Relaxed structures: R-3m RbHoO2(10-14) on Cmcm Ta3N5(001)

3 cells of RbHoO2(10-14) on 4 of Ta3N5(001), with [20-2-1] along [100]; the film is strained by +2.0% and −0.9% in the plane and −0.3% along its normal. The learned potential PET-MAD placed the film on the substrate, for up to three pairs of terminations. DFT then relaxed up to 6 Å on each side of the interface, with the rest of the substrate held and the rest of the film rigid, and the same atoms of each slab alone.

The interface (24 Ho, 100 N, 48 O, 24 Rb and 60 Ta atoms), relaxed in r2SCAN+rVV10:
256
Lattice="-7.7481 0 0 0 -10.2404 0 0 0 60.48" pbc="T T F"
N -5.814 -8.221 7.771
N -1.94 -8.221 7.771
N -3.877 -3.101 7.771
N -0.003 -3.101 7.771
Ta -3.877 -8.779 8.036
Ta -0.003 -8.779 8.036
Ta -5.814 -3.659 8.036
Ta -1.94 -3.659 8.036
N -5.813 -5.424 8.493
N -1.939 -5.424 8.493
N -3.876 -0.303 8.493
N -0.002 -0.303 8.493
Ta -5.812 -7 9.596
Ta -1.938 -7 9.596
Ta -3.875 -1.879 9.596
Ta -0.001 -1.879 9.596
N -3.875 -7.733 9.706
N -0.001 -7.733 9.706
N -5.812 -2.613 9.706
N -1.938 -2.613 9.706
N -5.809 -5.583 11.104
N -1.935 -5.583 11.104
N -7.746 -0.463 11.104
N -3.873 -0.463 11.104
N -5.812 -8.254 11.507
N -1.938 -8.254 11.507
N -3.875 -3.133 11.507
N -0.001 -3.133 11.507
Ta -7.745 -8.86 11.705
Ta -3.872 -8.86 11.705
Ta -5.809 -3.74 11.705
Ta -1.935 -3.74 11.705
Ta -5.811 -6.489 12.918
Ta -1.937 -6.489 12.918
Ta -3.874 -1.369 12.918
Ta 0 -1.369 12.918
N -3.874 -7.083 13.057
N 0 -7.083 13.057
N -5.811 -1.963 13.057
N -1.937 -1.963 13.057
N -3.874 -9.759 13.525
N 0 -9.759 13.525
N -5.811 -4.639 13.525
N -1.937 -4.639 13.525
Ta -3.874 -8.224 14.869
Ta 0 -8.224 14.869
N -5.811 -7.547 14.869
N -1.937 -7.547 14.869
Ta -5.811 -3.104 14.869
Ta -1.937 -3.104 14.869
N -3.874 -2.426 14.869
N 0 -2.426 14.869
N -3.874 -9.759 16.213
N 0 -9.759 16.213
N -5.811 -4.639 16.213
N -1.937 -4.639 16.213
N -3.874 -7.083 16.68
N 0 -7.083 16.68
N -5.811 -1.963 16.68
N -1.937 -1.963 16.68
Ta -5.811 -6.489 16.82
Ta -1.937 -6.489 16.82
Ta -3.874 -1.369 16.82
Ta 0 -1.369 16.82
Ta -3.874 -8.872 18.054
Ta 0 -8.872 18.054
Ta -5.811 -3.752 18.054
Ta -1.937 -3.752 18.054
N -5.811 -8.278 18.194
N -1.937 -8.278 18.194
N -3.874 -3.158 18.194
N 0 -3.158 18.194
N -5.811 -5.602 18.661
N -1.937 -5.602 18.661
N -3.874 -0.482 18.661
N 0 -0.482 18.661
N -3.874 -7.814 20.005
N 0 -7.814 20.005
Ta -5.811 -7.136 20.005
Ta -1.937 -7.136 20.005
N -5.811 -2.694 20.005
N -1.937 -2.694 20.005
Ta -3.874 -2.016 20.005
Ta 0 -2.016 20.005
N -5.811 -5.602 21.349
N -1.937 -5.602 21.349
N -3.874 -0.482 21.349
N 0 -0.482 21.349
N -5.811 -8.278 21.816
N -1.937 -8.278 21.816
N -3.874 -3.158 21.816
N 0 -3.158 21.816
Ta -3.874 -8.872 21.956
Ta 0 -8.872 21.956
Ta -5.811 -3.752 21.956
Ta -1.937 -3.752 21.956
Ta -5.811 -6.489 23.19
Ta -1.937 -6.489 23.19
Ta -3.874 -1.369 23.19
Ta 0 -1.369 23.19
N -3.874 -7.083 23.33
N 0 -7.083 23.33
N -5.811 -1.963 23.33
N -1.937 -1.963 23.33
N -3.874 -9.759 23.797
N 0 -9.759 23.797
N -5.811 -4.639 23.797
N -1.937 -4.639 23.797
Ta -3.874 -8.224 25.141
Ta 0 -8.224 25.141
N -5.811 -7.547 25.141
N -1.937 -7.547 25.141
Ta -5.811 -3.104 25.141
Ta -1.937 -3.104 25.141
N -3.874 -2.426 25.141
N 0 -2.426 25.141
N -3.874 -9.759 26.485
N 0 -9.759 26.485
N -5.811 -4.639 26.485
N -1.937 -4.639 26.485
N -3.874 -7.083 26.952
N 0 -7.083 26.952
N -5.811 -1.963 26.952
N -1.937 -1.963 26.952
Ta -5.811 -6.489 27.092
Ta -1.937 -6.489 27.092
Ta -3.874 -1.369 27.092
Ta 0 -1.369 27.092
Ta -5.844 -3.659 28.225
Ta -3.833 -8.825 28.32
Ta -1.947 -3.794 28.305
Ta -7.741 -8.879 28.357
N -3.879 -3.164 28.367
N -0.046 -3.179 28.385
N -1.906 -8.279 28.456
N -5.777 -8.176 28.502
N -3.926 -0.455 28.907
N -0.001 -0.493 28.948
N -1.94 -5.635 28.975
N -5.866 -5.449 29.197
N -5.866 -2.475 30.008
N -2.011 -2.722 30.166
Ta -3.959 -1.978 30.167
Ta -0.053 -2.102 30.33
N -7.723 -8.032 30.377
N -3.741 -7.995 30.388
Ta -1.864 -7.164 30.504
Ta -5.74 -7.495 30.596
Ta -5.973 -4.52 31.028
N -4.211 -3.759 31.573
N -7.665 -3.701 31.619
N -3.481 -0.852 31.698
N -1.92 -5.756 31.829
Ta -2.27 -3.915 31.755
N -0.235 -0.892 31.902
N -5.696 -9.001 31.976
N -5.838 -6.168 31.966
Ta -7.704 -9.311 32.119
Ta -3.631 -9.316 32.12
N -1.785 -8.47 32.191
Rb -5.467 -1.542 33.487
O -2.353 -3.135 33.555
O -3.453 -9.46 34.069
O -0.046 -9.549 34.136
Ho -1.12 -1.395 34.123
Rb -5.172 -4.665 34.245
Rb -5.531 -7.741 34.431
Ho -1.734 -7.93 34.521
Ho -1.242 -4.802 34.555
O -2.916 -6.176 34.706
O -0.035 -6.502 34.837
O -7.556 -2.943 34.76
O -1.315 -1.184 36.397
Rb -3.855 -9.821 36.786
O -1.407 -8.168 36.774
O -1.318 -4.596 36.765
Rb -3.777 -2.939 36.81
Ho -7.629 -9.771 37.023
Ho -7.63 -6.384 37.039
Ho -7.555 -2.929 36.955
Rb -3.795 -6.373 37.11
O -6.109 -4.67 37.239
O -6.163 -8.096 37.255
O -6.118 -1.206 37.254
O -7.552 -9.789 39.273
O -7.552 -6.375 39.273
O -7.552 -2.962 39.273
Ho -6.03 -8.062 39.516
Rb -2.155 -8.06 39.517
Ho -6.03 -4.648 39.516
Rb -2.155 -4.646 39.517
Ho -6.03 -1.234 39.516
Rb -2.155 -1.233 39.517
O -4.51 -9.745 39.762
O -4.51 -6.331 39.762
O -4.51 -2.918 39.762
O -5.959 -8.082 41.807
O -5.959 -4.669 41.807
O -5.959 -1.255 41.807
Ho -4.437 -9.768 42.05
Ho -4.437 -6.355 42.05
Ho -4.437 -2.941 42.05
Rb -0.562 -9.766 42.051
Rb -0.562 -6.353 42.051
Rb -0.562 -2.939 42.051
O -2.917 -8.038 42.295
O -2.917 -4.625 42.295
O -2.917 -1.211 42.295
O -4.366 -9.789 44.341
O -4.366 -6.375 44.341
O -4.366 -2.962 44.341
Rb -6.717 -8.06 44.585
Ho -2.844 -8.062 44.584
Rb -6.717 -4.646 44.585
Ho -2.844 -4.648 44.584
Rb -6.717 -1.233 44.585
Ho -2.844 -1.234 44.584
O -1.324 -9.745 44.829
O -1.324 -6.331 44.829
O -1.324 -2.918 44.829
O -2.774 -8.082 46.875
O -2.774 -4.669 46.875
O -2.774 -1.255 46.875
Rb -5.125 -9.766 47.119
Ho -1.251 -9.768 47.118
Rb -5.125 -6.353 47.119
Ho -1.251 -6.355 47.118
Rb -5.125 -2.939 47.119
Ho -1.251 -2.941 47.118
O -7.479 -8.038 47.363
O -7.479 -4.625 47.363
O -7.479 -1.211 47.363
O -1.163 -9.756 49.433
O -1.163 -6.343 49.433
O -1.163 -2.929 49.433
Ho -7.427 -8.05 49.698
Rb -3.438 -8.052 49.69
Ho -7.427 -4.637 49.698
Rb -3.438 -4.639 49.69
Ho -7.427 -1.223 49.698
Rb -3.438 -1.225 49.69
O -5.873 -9.756 49.888
O -5.873 -6.342 49.888
O -5.873 -2.929 49.888
O -7.251 -8.05 51.977
O -7.251 -4.637 51.977
O -7.251 -1.224 51.977
Ho -5.667 -9.756 52.07
Ho -5.667 -6.342 52.07
Ho -5.667 -2.929 52.07
O -4.26 -8.049 52.322
O -4.26 -4.636 52.322
O -4.26 -1.222 52.322
Rb -1.828 -9.757 52.591
Rb -1.828 -6.343 52.591
Rb -1.828 -2.93 52.591

The strained slab of R-3m RbHoO2(10-14) alone (24 Ho, 48 O and 24 Rb atoms), relaxed in r2SCAN+rVV10:
96
Lattice="-7.7481 0 0 0 -10.2404 0 0 0 32" pbc="T T F"
Rb -5.398 -8.092 6.849
Rb -5.397 -4.678 6.841
Rb -5.396 -1.264 6.839
O -2.932 -9.798 7.073
O -2.932 -6.384 7.073
O -2.932 -2.971 7.072
Ho -1.54 -8.091 7.324
Ho -1.539 -4.677 7.324
Ho -1.539 -1.264 7.324
O -7.727 -9.798 7.404
O -7.728 -6.385 7.404
O -7.727 -2.971 7.404
O -1.343 -8.091 9.47
O -1.343 -4.677 9.47
O -1.343 -1.264 9.469
Ho -7.545 -9.797 9.668
Rb -3.778 -9.797 9.681
Ho -7.545 -6.384 9.668
Rb -3.778 -6.383 9.681
Ho -7.545 -2.97 9.667
Rb -3.779 -2.97 9.68
O -6.074 -8.09 9.907
O -6.074 -4.677 9.908
O -6.074 -1.263 9.908
O -7.498 -9.809 11.963
O -7.498 -6.395 11.963
O -7.498 -2.982 11.963
Ho -5.976 -8.081 12.206
Rb -2.101 -8.08 12.207
Ho -5.976 -4.668 12.206
Rb -2.101 -4.666 12.207
Ho -5.976 -1.254 12.206
Rb -2.101 -1.253 12.207
O -4.456 -9.765 12.452
O -4.456 -6.351 12.452
O -4.456 -2.938 12.452
O -5.905 -8.102 14.497
O -5.905 -4.689 14.497
O -5.905 -1.275 14.497
Ho -4.383 -9.788 14.74
Rb -0.508 -9.786 14.741
Ho -4.383 -6.375 14.74
Rb -0.508 -6.373 14.741
Ho -4.383 -2.961 14.74
Rb -0.508 -2.959 14.741
O -2.863 -8.058 14.986
O -2.863 -4.645 14.986
O -2.863 -1.231 14.986
O -4.312 -9.809 17.031
O -4.312 -6.395 17.031
O -4.312 -2.982 17.031
Rb -6.663 -8.08 17.275
Ho -2.79 -8.081 17.274
Rb -6.663 -4.666 17.275
Ho -2.79 -4.668 17.274
Rb -6.663 -1.253 17.275
Ho -2.79 -1.254 17.274
O -1.27 -9.765 17.519
O -1.27 -6.351 17.519
O -1.27 -2.938 17.519
O -2.72 -8.102 19.565
O -2.72 -4.689 19.565
O -2.72 -1.275 19.565
Rb -5.071 -9.786 19.809
Ho -1.198 -9.788 19.808
Rb -5.071 -6.373 19.809
Ho -1.198 -6.375 19.808
Rb -5.071 -2.959 19.809
Ho -1.198 -2.961 19.808
O -7.426 -8.058 20.053
O -7.426 -4.645 20.053
O -7.426 -1.231 20.053
O -1.109 -9.776 22.123
O -1.109 -6.363 22.123
O -1.109 -2.949 22.123
Ho -7.373 -8.07 22.388
Rb -3.384 -8.072 22.381
Ho -7.373 -4.657 22.388
Rb -3.384 -4.659 22.381
Ho -7.373 -1.243 22.388
Rb -3.384 -1.245 22.381
O -5.819 -9.776 22.578
O -5.819 -6.362 22.578
O -5.819 -2.949 22.578
O -7.197 -8.07 24.667
O -7.197 -4.657 24.667
O -7.197 -1.243 24.667
Ho -5.613 -9.776 24.76
Ho -5.613 -6.362 24.76
Ho -5.613 -2.949 24.76
O -4.206 -8.069 25.012
O -4.206 -4.656 25.012
O -4.206 -1.242 25.012
Rb -1.774 -9.777 25.281
Rb -1.774 -6.363 25.281
Rb -1.774 -2.95 25.281
